Relaxed surfaces of Au (Fm-3m)

Miller indices refer to the conventional cell with roughly a = 4.1 Å. A slab's termination, or an adsorbate's site, needn't be the most stable one. Unless it was free, the lattice is the bulk crystal's, which may come from another functional.

A (111) slab (Au4), relaxed in r2SCAN:
4
Lattice="2.9162 0 0 -1.4581 2.5255 0 0 0 21.3632" pbc="T T F"
Au 0 0 7.103
Au 0 1.684 9.502
Au 1.458 0.842 11.861
Au 0 0 14.26

A (111) slab with H added as an adsorbate (Au28H), relaxed in r2SCAN with the first 14 atoms held:
29
Lattice="-1.4581 7.5765 0 -7.2905 2.5255 0 0 0 21.3632" pbc="T T F"
Au 0 0 5.853
Au -4.374 2.525 5.853
Au -1.458 2.525 5.853
Au -5.832 5.051 5.853
Au -2.916 5.051 5.853
Au -7.29 7.576 5.853
Au -4.374 7.576 5.853
Au -2.916 1.684 8.252
Au -7.29 4.209 8.252
Au -4.374 4.209 8.252
Au -1.458 4.209 8.252
Au -5.832 6.735 8.252
Au -2.916 6.735 8.252
Au -7.29 9.26 8.252
Au -1.462 0.847 10.614
Au -5.819 3.357 10.621
Au -2.919 3.362 10.614
Au -7.306 5.886 10.621
Au -4.372 5.909 10.62
Au -1.458 5.893 10.607
Au -5.827 8.419 10.614
Au -5.834 5.05 13.018
Au -2.918 5.061 13.005
Au -7.299 7.571 13.006
Au -8.741 10.099 13.005
Au -4.432 2.558 13.079
Au -1.404 2.559 13.077
Au -4.374 7.511 13.079
H -2.919 1.681 13.749

A (111) slab with H added as an adsorbate (Au28H), relaxed in r2SCAN with the first 14 atoms held:
29
Lattice="-1.4581 7.5765 0 -7.2905 2.5255 0 0 0 21.3632" pbc="T T F"
Au 0 0 5.853
Au -4.374 2.525 5.853
Au -1.458 2.525 5.853
Au -5.832 5.051 5.853
Au -2.916 5.051 5.853
Au -7.29 7.576 5.853
Au -4.374 7.576 5.853
Au -2.916 1.684 8.252
Au -7.29 4.209 8.252
Au -4.374 4.209 8.252
Au -1.458 4.209 8.252
Au -5.832 6.735 8.252
Au -2.916 6.735 8.252
Au -7.29 9.26 8.252
Au -1.458 0.842 10.6
Au -5.846 3.361 10.619
Au -2.904 3.358 10.619
Au -7.302 5.883 10.621
Au -4.372 5.908 10.619
Au -1.461 5.908 10.621
Au -5.818 8.414 10.621
Au -4.408 2.536 13.01
Au -2.909 5.017 13.01
Au -5.807 5.075 13.01
Au -7.29 7.576 13.004
Au -1.456 2.56 13.088
Au -4.405 7.561 13.088
Au -8.72 10.083 13.088
H -1.458 0.842 13.859

A (111) slab with H added as an adsorbate (Au28H), relaxed in r2SCAN with the first 14 atoms held:
29
Lattice="-1.4581 7.5765 0 -7.2905 2.5255 0 0 0 21.3632" pbc="T T F"
Au 0 0 5.853
Au -4.374 2.525 5.853
Au -1.458 2.525 5.853
Au -5.832 5.051 5.853
Au -2.916 5.051 5.853
Au -7.29 7.576 5.853
Au -4.374 7.576 5.853
Au -2.916 1.684 8.252
Au -7.29 4.209 8.252
Au -4.374 4.209 8.252
Au -1.458 4.209 8.252
Au -5.832 6.735 8.252
Au -2.916 6.735 8.252
Au -7.29 9.26 8.252
Au -1.44 0.829 10.635
Au -5.852 3.358 10.635
Au -2.916 3.367 10.606
Au -7.296 5.892 10.612
Au -4.37 5.889 10.612
Au -1.456 5.915 10.635
Au -5.831 8.424 10.612
Au -4.349 2.514 13.011
Au -1.46 2.553 13.011
Au -2.939 5.035 13.011
Au -5.82 5.066 13.01
Au -7.284 7.559 13.01
Au -4.393 7.58 13.01
Au 0 0 13.077
H 0 0 14.658

A (111) slab with OH added as an adsorbate (Au28HO), relaxed in r2SCAN with the first 14 atoms held:
30
Lattice="-1.4581 7.5765 0 -7.2905 2.5255 0 0 0 21.3632" pbc="T T F"
Au 0 0 5.853
Au -4.374 2.525 5.853
Au -1.458 2.525 5.853
Au -5.832 5.051 5.853
Au -2.916 5.051 5.853
Au -7.29 7.576 5.853
Au -4.374 7.576 5.853
Au -2.916 1.684 8.252
Au -7.29 4.209 8.252
Au -4.374 4.209 8.252
Au -1.458 4.209 8.252
Au -5.832 6.735 8.252
Au -2.916 6.735 8.252
Au -7.29 9.26 8.252
Au -1.477 0.865 10.639
Au -2.927 3.339 10.638
Au -5.828 3.354 10.602
Au -7.305 5.895 10.603
Au -4.366 5.904 10.603
Au -1.459 5.893 10.575
Au -5.803 8.423 10.638
Au -4.569 2.626 13.016
Au -1.273 2.644 13.016
Au -2.871 5.006 12.976
Au -5.832 5.051 13.006
Au -4.364 7.357 13.016
Au -7.275 7.638 12.975
Au -1.519 7.559 12.976
O -2.915 1.682 14.291
H -2.912 1.679 15.255

A (111) slab with OH added as an adsorbate (Au28HO), relaxed in r2SCAN with the first 14 atoms held:
30
Lattice="-1.4581 7.5765 0 -7.2905 2.5255 0 0 0 21.3632" pbc="T T F"
Au 0 0 5.853
Au -4.374 2.525 5.853
Au -1.458 2.525 5.853
Au -5.832 5.051 5.853
Au -2.916 5.051 5.853
Au -7.29 7.576 5.853
Au -4.374 7.576 5.853
Au -2.916 1.684 8.252
Au -7.29 4.209 8.252
Au -4.374 4.209 8.252
Au -1.458 4.209 8.252
Au -5.832 6.735 8.252
Au -2.916 6.735 8.252
Au -7.29 9.26 8.252
Au -5.845 3.356 10.597
Au -2.9 3.362 10.597
Au -7.31 5.871 10.599
Au -4.378 5.909 10.597
Au -1.467 5.921 10.599
Au -5.804 8.413 10.599
Au -1.458 0.842 10.722
Au -4.328 2.538 12.977
Au -1.463 2.708 13.034
Au -5.845 5.004 12.977
Au -2.951 5.085 12.977
Au -4.53 7.481 13.034
Au -7.29 7.576 12.973
Au -8.588 10.015 13.034
O -1.458 0.842 14.409
H -1.458 0.842 15.373

A (111) slab with OH added as an adsorbate (Au28HO), relaxed in r2SCAN with the first 14 atoms held:
30
Lattice="-1.4581 7.5765 0 -7.2905 2.5255 0 0 0 21.3632" pbc="T T F"
Au 0 0 5.853
Au -4.374 2.525 5.853
Au -1.458 2.525 5.853
Au -5.832 5.051 5.853
Au -2.916 5.051 5.853
Au -7.29 7.576 5.853
Au -4.374 7.576 5.853
Au -2.916 1.684 8.252
Au -7.29 4.209 8.252
Au -4.374 4.209 8.252
Au -1.458 4.209 8.252
Au -5.832 6.735 8.252
Au -2.916 6.735 8.252
Au -7.29 9.26 8.252
Au -5.86 3.374 10.633
Au -2.916 3.375 10.567
Au -7.274 5.912 10.574
Au -4.35 5.922 10.613
Au -1.462 5.935 10.614
Au -5.803 8.424 10.644
Au -1.46 0.855 10.653
Au -1.413 2.646 12.943
Au -2.912 5.026 12.931
Au -4.357 2.637 13.011
Au -7.154 2.682 13.036
Au -5.799 5.184 12.988
Au -7.323 7.661 12.986
Au -4.501 7.734 13.048
O -2.901 7.366 14.581
H -1.442 0.513 15.22
